Relaxed surfaces of Hg7Ge5F18 (P321)

Miller indices refer to the conventional cell with roughly a = 8.7 Å, c = 7.2 Å. A slab's termination, or an adsorbate's site, needn't be the most stable one. Unless it was free, the lattice is the bulk crystal's, which may come from another functional.

A (02-21) slab (72 F, 20 Ge and 28 Hg atoms), relaxed in r2SCAN+D4 with the first 55 atoms held:
120
Lattice="8.756 0 0 -4.378 17.0354 0 0 0 28.7666" pbc="T T F"
Ge 1.335 5.801 11.361
F -1.623 13.159 11.381
F 4.533 13.343 11.449
F -0.007 15.418 11.462
F 2.498 15.644 11.511
Hg 2.812 1.247 11.955
Hg 5.797 1.134 12.182
F -2.925 15.315 12.173
Ge 4.378 7.354 12.374
F 2.949 6.164 12.504
F 1.274 4.24 12.627
F 4.805 3.725 12.719
F 5.652 6.045 12.745
F 0.427 6.559 12.653
Ge -2.67 13.66 12.686
F 7.327 4.12 12.868
Ge 0 2.931 12.998
Hg 1.419 9.151 13.19
F -2.925 12.005 13.198
Hg -1.566 9.038 13.417
F 2.498 11.676 13.86
F -0.007 11.902 13.909
F 4.533 13.977 13.923
Ge 5.713 4.484 14.011
F -1.623 14.161 13.99
F 1.63 14.166 13.98
Hg 1.539 0.04 14.383
Hg 4.378 0.04 14.383
Hg 7.51 0.04 14.383
F 6.008 2.948 14.787
F 2.755 2.953 14.777
F 0.155 3.138 14.844
Ge 1.335 12.631 14.756
F 4.371 5.212 14.857
F 6.876 5.439 14.906
Hg 2.812 8.077 15.35
F 1.453 5.11 15.568
Hg 5.797 7.964 15.577
Ge 4.378 14.184 15.769
F 2.949 12.994 15.899
F 1.274 11.07 16.022
F 0.427 13.389 16.048
Ge 1.708 3.455 16.081
F 4.805 10.555 16.114
F -3.104 12.875 16.14
F -1.429 10.95 16.263
Ge 0 9.761 16.393
F 1.453 1.799 16.594
Hg 1.419 15.981 16.585
Hg -1.566 15.868 16.812
F 6.876 1.47 17.255
F 4.371 1.697 17.305
F 0.155 3.771 17.318
F 2.755 3.956 17.385
Ge 5.713 11.314 17.406
Hg 7.993 2.31 5.834
Hg -1.212 13.192 6.798
F 0.526 15.369 6.834
F 1.94 0.515 6.905
F -3.312 15.115 7.257
Hg 5.63 3.084 7.472
Hg 2.907 3.554 7.85
Ge 0.264 16.788 7.853
F 8.324 0.057 7.983
F 7.185 5.692 8.121
F 4.845 6.734 8.093
Ge -3.142 16.596 8.205
Hg 0.299 3.244 8.545
F -1.347 15.972 8.599
Hg -0.739 11.551 8.958
Ge 6.017 6.301 9.258
F 1.547 0.779 9.444
F 0.393 13.893 9.359
F 1.308 16.173 9.35
F 2.893 14.088 9.479
Ge 4.687 13.606 9.556
F -3.65 15.45 9.69
F -1.793 7.566 9.92
Hg 7.042 2.17 10.026
F 5.757 4.822 10.079
F 2.431 4.811 10.437
F -0.088 5.209 10.531
F 4.616 6.989 10.546
F 1.653 7.312 10.545
Ge 1.326 14.677 10.633
Hg 5.572 10.264 11.038
Hg 2.77 10.628 11.054
Hg -0.199 10.232 11.23
F 1.546 13.163 11.474
F 5.965 3.944 17.375
Hg 4.205 6.872 17.548
Hg -1.569 6.642 17.742
Hg 1.232 6.904 17.691
F 0.249 10.056 18.144
Ge 5.709 2.397 18.159
F 5.985 9.793 18.22
F 4.306 11.976 18.213
F 2.828 9.592 18.337
F -1.929 12.27 18.342
Hg 2.983 15.008 18.791
F 0.74 0.344 18.93
Hg -2.945 14.74 18.878
F 1.592 12.119 19.135
Ge -0.028 4.029 19.181
F 7.3 2.866 19.297
F 5.661 0.847 19.373
F 4.788 3.167 19.446
Ge 2.165 10.584 19.561
F 1.143 2.667 19.736
Hg 3.646 5.542 19.793
F 3.012 0.86 19.928
F 1.123 9.665 20.536
Ge 1.164 0.823 20.559
F 3.457 10.878 20.629
Ge 4.606 0.165 20.842
F 8.282 0.967 21.099
F -2.875 16.22 21.124
F 4.754 1.631 21.827
Hg 3.223 3.787 21.789
F 1.824 1.644 21.976
